Relaxed surfaces of LiZnAlBeS4 (Pc)

Miller indices refer to the conventional cell with roughly a = 6.0 Å, b = 6.3 Å, c = 9.7 Å, beta = 128.3°. A slab's termination, or an adsorbate's site, needn't be the most stable one. Unless it was free, the lattice is the bulk crystal's, which may come from another functional.

A (010) slab (4 Al, 4 Be, 4 Li, 16 S and 4 Zn atoms), relaxed in r2SCAN:
32
Lattice="6.0765 0 0 0.0086 7.508 0 0 0 24.9883" pbc="T T F"
S 3.552 7.46 6.942
Li 5.885 0.012 7.18
S 3.955 3.786 7.262
Be 5.884 3.778 7.805
Zn 3.091 1.806 8.204
S 0.766 5.516 8.152
Al 3.076 5.68 8.164
S 0.691 2.015 8.269
Al 6.061 1.85 10.427
Zn 6.05 5.622 10.385
S 3.722 5.754 10.354
S 3.807 1.711 10.45
S 0.911 0.014 11.328
Li 3.045 3.737 11.445
Be 3.054 7.482 11.36
S 0.64 3.694 11.575
S 3.682 7.448 13.413
Li 0.011 7.491 13.544
Be 0.012 3.728 13.628
S 3.954 3.768 13.66
S 0.773 5.465 14.538
Zn 3.008 1.868 14.603
S 0.68 2 14.635
Al 3.027 5.604 14.562
S 3.733 5.769 16.719
S 3.8 1.762 16.836
Al 0.034 1.926 16.824
Zn 0.057 5.56 16.785
Be 2.841 0.024 17.183
S 0.913 0.032 17.726
Li 2.851 3.766 17.808
S 0.51 3.706 18.047

A (011) slab (6 Al, 6 Be, 6 Li, 24 S and 6 Zn atoms), relaxed in r2SCAN with the first 16 atoms held:
48
Lattice="6.0765 0 0 0.0086 9.8491 0 0 0 27.9216" pbc="T T F"
S 0.655 1.32 11.889
Zn 2.99 1.195 11.996
S 3.647 8.802 12.295
Li 6.056 8.912 12.354
Li 3.014 4.721 13.219
S 0.604 4.762 13.337
Al 6.034 2.605 13.612
S 3.774 2.516 13.753
S 0.74 8.027 14.444
Al 3 8.181 14.379
Be 6.039 6.113 14.867
S 3.912 6.182 14.888
S 0.87 1.779 15.501
Be 2.997 1.788 15.573
S 3.698 9.672 15.926
Zn 6.032 9.547 16.032
S 0.652 7.12 6.951
S 3.587 4.57 7.435
Li 5.937 4.948 7.536
Zn 2.725 6.635 7.603
Li 2.905 0.561 8.414
S 0.555 0.655 8.43
Al 0.021 8.364 8.68
S 3.796 8.232 8.893
Al 3.008 4.03 9.494
S 0.732 3.879 9.575
Be 6.043 1.925 9.924
S 3.903 2.027 10.05
S 0.874 7.51 10.66
Be 2.991 7.489 10.685
Zn 6.014 5.439 11.064
S 3.684 5.53 11.099
Zn 2.983 5.331 16.789
S 0.643 5.476 16.828
S 3.624 3.096 17.222
Li 6.056 3.182 17.157
Li 3.026 8.96 18.119
S 0.598 8.935 18.237
Al 6.015 6.789 18.5
S 3.742 6.696 18.635
Be 5.713 0.548 19.278
Al 3.023 2.387 19.281
S 0.724 2.278 19.424
S 3.853 0.446 19.914
Be 2.789 5.587 20.008
Zn 5.785 4.068 20.339
S 0.842 6.02 20.448
S 3.597 3.949 20.865
